Relaxed surfaces of BaS8La9Ge2 (P4/nmm)

Miller indices refer to the conventional cell with roughly a = 6.0 Å, c = 30.1 Å. A slab's termination, or an adsorbate's site, needn't be the most stable one. Unless it was free, the lattice is the bulk crystal's, which may come from another functional.

A (001) slab with Ba2S2 beyond the crystal's formula (Ba4Ge4La18S18), relaxed in r2SCAN:
44
Lattice="6.0193 0 0 0 6.0193 0 0 0 46.1254" pbc="T T F"
Ba 0 0 7.976
S 0 3.01 8.016
Ba 3.01 3.01 7.976
S 3.01 0 8.165
S 0 0 11.053
La 3.01 0 11.13
La 0 3.01 11.079
S 3.01 3.01 11.053
La 0 0 14.066
S 3.01 0 14.067
Ge 0 3.01 14.069
La 3.01 3.01 14.066
La 3.01 0 17.038
S 0 0 17.071
La 0 3.01 17.073
S 3.01 3.01 17.071
La 0 0 20.073
Ge 3.01 0 20.052
S 0 3.01 20.06
La 3.01 3.01 20.073
S 0 0 23.063
La 3.01 0 23.074
La 0 3.01 23.051
S 3.01 3.01 23.063
La 0 0 26.052
S 3.01 0 26.065
Ge 0 3.01 26.073
La 3.01 3.01 26.052
S 0 0 29.054
La 3.01 0 29.052
La 0 3.01 29.087
S 3.01 3.01 29.054
La 0 0 32.059
Ge 3.01 0 32.057
S 0 3.01 32.059
La 3.01 3.01 32.059
La 3.01 0 35.046
La 0 3.01 34.995
S 0 0 35.072
S 3.01 3.01 35.072
S 0 3.01 37.96
Ba 0 0 38.15
S 3.01 0 38.109
Ba 3.01 3.01 38.15

A (001) slab with Ba4S2 beyond the crystal's formula (Ba8Ge8La36S34), relaxed in r2SCAN:
86
Lattice="8.5126 0 0 0 8.5126 0 0 0 46.1254" pbc="T T F"
Ba 0.03 0.03 7.942
Ba 4.226 0.03 7.942
Ba 0.03 4.226 7.942
Ba 4.226 4.226 7.942
S 6.384 6.384 8.075
S 6.384 2.128 8.169
S 2.128 6.384 8.169
S 0.002 0.002 11.052
S 4.255 0.002 11.052
La 2.128 2.128 11.149
La 6.384 2.128 11.127
S 0.002 4.255 11.052
S 4.255 4.255 11.052
La 2.128 6.384 11.128
La 6.384 6.384 11.076
Ge 2.128 2.128 14.073
S 6.384 2.128 14.063
La 4.26 4.26 14.073
La 8.508 4.26 14.073
S 2.128 6.384 14.063
Ge 6.384 6.384 14.074
La 4.26 8.508 14.073
La 8.508 8.508 14.073
La 6.384 2.128 17.039
La 2.128 6.384 17.04
S 0 0 17.073
S 4.256 0 17.073
La 2.128 2.128 17.079
S 0 4.256 17.073
S 4.256 4.256 17.073
La 6.384 6.384 17.071
La 0 0 20.067
La 4.256 0 20.067
S 2.128 2.128 20.063
Ge 6.384 2.128 20.057
La 0 4.256 20.067
La 4.256 4.256 20.067
Ge 2.128 6.384 20.057
S 6.384 6.384 20.064
S 0 0 23.063
S 4.257 0 23.063
La 2.128 2.128 23.055
La 6.384 2.128 23.07
S 0 4.256 23.063
S 4.257 4.256 23.063
La 2.128 6.384 23.071
La 6.384 6.384 23.055
La 0 0 26.058
La 4.256 0 26.058
Ge 2.128 2.128 26.068
S 6.384 2.128 26.062
La 0 4.257 26.058
La 4.256 4.257 26.058
S 2.128 6.384 26.062
Ge 6.384 6.384 26.068
La 2.128 6.384 29.047
S 0 0 29.052
S 4.256 0 29.052
La 2.128 2.128 29.086
La 6.384 2.128 29.055
S 0 4.256 29.052
S 4.256 4.256 29.052
La 6.384 6.384 29.086
La 4.26 0.004 32.052
La 8.508 0.004 32.052
S 2.128 2.128 32.062
Ge 6.384 2.128 32.051
La 4.26 4.252 32.052
La 8.508 4.252 32.052
Ge 2.128 6.384 32.052
S 6.384 6.384 32.062
La 2.128 2.128 34.998
La 6.384 2.128 35.05
La 2.128 6.384 34.976
La 6.384 6.384 34.998
S 0.002 4.258 35.074
S 4.255 4.258 35.074
S 0.002 8.511 35.074
S 4.255 8.511 35.074
S 2.128 2.128 37.956
S 6.384 2.128 38.05
S 6.384 6.384 37.956
Ba 0.03 4.286 38.184
Ba 4.226 4.286 38.184
Ba 0.03 8.483 38.184
Ba 4.226 8.483 38.184

A (001) slab with Ge4La18S14 beyond the crystal's formula (Ba2Ge8La36S30), relaxed in r2SCAN:
76
Lattice="6.0193 0 0 0 6.0193 0 0 0 69.9484" pbc="T T F"
S 0 0 7.845
S 3.01 3.01 7.845
La 0 3.01 8.002
La 3.01 0 8.107
La 0 0 10.903
S 3.01 0 10.916
Ge 0 3.01 10.891
La 3.01 3.01 10.903
S 0 0 13.905
La 3.01 0 13.866
La 0 3.01 13.903
S 3.01 3.01 13.905
La 0 0 16.899
Ge 3.01 0 16.893
S 0 3.01 16.889
La 3.01 3.01 16.899
S 0 0 19.892
La 3.01 0 19.908
La 0 3.01 19.884
S 3.01 3.01 19.892
La 0 0 22.887
S 3.01 0 22.897
Ge 0 3.01 22.901
La 3.01 3.01 22.887
S 0 0 25.884
La 3.01 0 25.883
La 0 3.01 25.916
S 3.01 3.01 25.884
La 0 0 28.884
Ge 3.01 0 28.895
S 0 3.01 28.91
La 3.01 3.01 28.884
S 0 0 31.86
La 3.01 0 31.888
La 0 3.01 31.859
S 3.01 3.01 31.86
S 0 3.01 34.892
Ba 0 0 34.974
Ba 3.01 3.01 34.974
S 3.01 0 35.056
S 0 0 38.089
La 3.01 0 38.09
La 0 3.01 38.06
S 3.01 3.01 38.089
S 3.01 0 41.039
La 0 0 41.064
Ge 0 3.01 41.054
La 3.01 3.01 41.064
La 3.01 0 44.032
S 0 0 44.064
La 0 3.01 44.066
S 3.01 3.01 44.064
Ge 3.01 0 47.047
La 0 0 47.062
S 0 3.01 47.052
La 3.01 3.01 47.062
La 0 3.01 50.04
S 0 0 50.057
La 3.01 0 50.064
S 3.01 3.01 50.057
La 0 0 53.05
La 3.01 3.01 53.05
S 3.01 0 53.059
Ge 0 3.01 53.055
S 0 0 56.043
La 3.01 0 56.045
S 3.01 3.01 56.043
La 0 3.01 56.082
La 0 0 59.046
S 0 3.01 59.032
La 3.01 3.01 59.046
Ge 3.01 0 59.057
La 0 3.01 61.841
La 3.01 0 61.946
S 0 0 62.103
S 3.01 3.01 62.103

A (001) slab with Ba3Ge2La9S6 beyond the crystal's formula (Ba6Ge8La36S30), relaxed in r2SCAN:
80
Lattice="6.0193 0 0 0 6.0193 0 0 0 76.1356" pbc="T T F"
Ba 0 0 7.932
Ba 3.01 3.01 7.932
S 0 0 11.004
La 0 3.01 11.037
S 3.01 3.01 11.004
La 3.01 0 11.095
La 0 0 13.985
S 3.01 0 13.99
Ge 0 3.01 13.992
La 3.01 3.01 13.985
S 0 0 16.999
La 3.01 0 16.961
La 0 3.01 16.994
S 3.01 3.01 16.999
La 0 0 19.997
Ge 3.01 0 19.974
S 0 3.01 19.984
La 3.01 3.01 19.997
S 0 0 22.987
La 3.01 0 22.999
La 0 3.01 22.976
S 3.01 3.01 22.987
La 0 0 25.978
S 3.01 0 25.989
Ge 0 3.01 25.998
La 3.01 3.01 25.978
S 0 0 28.976
La 3.01 0 28.977
La 0 3.01 29.011
S 3.01 3.01 28.976
La 0 0 31.976
Ge 3.01 0 31.987
S 0 3.01 32.003
La 3.01 3.01 31.976
S 0 0 34.952
La 3.01 0 34.981
La 0 3.01 34.951
S 3.01 3.01 34.952
S 0 3.01 37.988
Ba 0 0 38.068
S 3.01 0 38.147
Ba 3.01 3.01 38.068
S 0 0 41.184
La 3.01 0 41.185
La 0 3.01 41.155
S 3.01 3.01 41.184
S 3.01 0 44.133
Ge 0 3.01 44.148
La 0 0 44.159
La 3.01 3.01 44.159
La 3.01 0 47.125
S 0 0 47.16
La 0 3.01 47.158
S 3.01 3.01 47.16
Ge 3.01 0 50.138
S 0 3.01 50.146
La 0 0 50.158
La 3.01 3.01 50.158
S 0 0 53.149
La 0 3.01 53.137
S 3.01 3.01 53.149
La 3.01 0 53.16
La 0 0 56.139
La 3.01 3.01 56.139
S 3.01 0 56.152
Ge 0 3.01 56.161
S 0 0 59.137
La 3.01 0 59.141
S 3.01 3.01 59.137
La 0 3.01 59.175
Ge 3.01 0 62.144
S 0 3.01 62.146
La 0 0 62.151
La 3.01 3.01 62.151
La 0 3.01 65.041
S 0 0 65.132
La 3.01 0 65.098
S 3.01 3.01 65.132
Ba 0 0 68.203
Ba 3.01 3.01 68.203

A (001) slab with Ba4 beyond the crystal's formula (Ba8Ge8La36S32), relaxed in r2SCAN:
84
Lattice="8.5126 0 0 0 8.5126 0 0 0 46.1254" pbc="T T F"
Ba 0.035 4.257 7.967
Ba 4.222 4.257 7.967
Ba 0.035 8.512 7.967
Ba 4.222 8.512 7.967
S 6.384 6.384 8.067
S 6.384 2.128 8.153
S 0.002 -0.001 11.058
S 4.254 -0.001 11.058
La 2.128 2.128 11.139
La 6.384 2.128 11.11
S 0.002 4.257 11.058
S 4.254 4.257 11.058
La 6.384 6.384 11.068
La 2.128 6.384 11.188
Ge 2.128 2.128 14.07
S 6.384 2.128 14.061
La 4.26 4.261 14.063
La 8.509 4.261 14.063
S 2.128 6.384 14.071
Ge 6.384 6.384 14.076
La 4.26 8.508 14.063
La 8.509 8.508 14.063
La 6.384 2.128 17.041
La 2.128 6.384 17.042
S -0.001 0.001 17.071
S 4.257 0.001 17.071
La 2.128 2.128 17.076
S -0.001 4.255 17.071
S 4.257 4.255 17.071
La 6.384 6.384 17.072
La 0 0 20.07
La 4.256 0 20.07
S 2.128 2.128 20.062
Ge 6.384 2.128 20.052
La 0 4.256 20.07
La 4.256 4.256 20.07
Ge 2.128 6.384 20.054
S 6.384 6.384 20.063
S 0 0 23.063
S 4.256 0 23.063
La 2.128 2.128 23.053
La 6.384 2.128 23.073
S 0 4.256 23.063
S 4.256 4.256 23.063
La 2.128 6.384 23.072
La 6.384 6.384 23.053
La 0 0 26.055
La 4.257 0 26.055
Ge 2.128 2.128 26.074
S 6.384 2.128 26.064
La 0 4.256 26.055
La 4.257 4.256 26.055
S 2.128 6.384 26.062
Ge 6.384 6.384 26.072
La 6.384 2.128 29.049
S 0.001 0.001 29.055
S 4.256 0.001 29.055
La 2.128 2.128 29.084
S 0.001 4.255 29.055
S 4.256 4.255 29.055
La 2.128 6.384 29.053
La 6.384 6.384 29.083
Ge 2.128 6.384 32.049
S 2.128 2.128 32.064
Ge 6.384 2.128 32.055
La 0.004 4.261 32.062
La 4.252 4.261 32.062
S 6.384 6.384 32.054
La 0.004 8.508 32.062
La 4.252 8.508 32.062
La 6.384 6.384 34.938
La 2.128 2.128 35.016
La 6.384 2.128 34.987
S 4.258 -0.001 35.068
S 8.511 -0.001 35.068
S 4.258 4.257 35.068
S 8.511 4.257 35.068
La 2.128 6.384 35.058
S 2.128 2.128 37.973
S 2.128 6.384 38.059
Ba 4.291 4.257 38.159
Ba 8.478 4.257 38.159
Ba 4.291 8.512 38.159
Ba 8.478 8.512 38.159
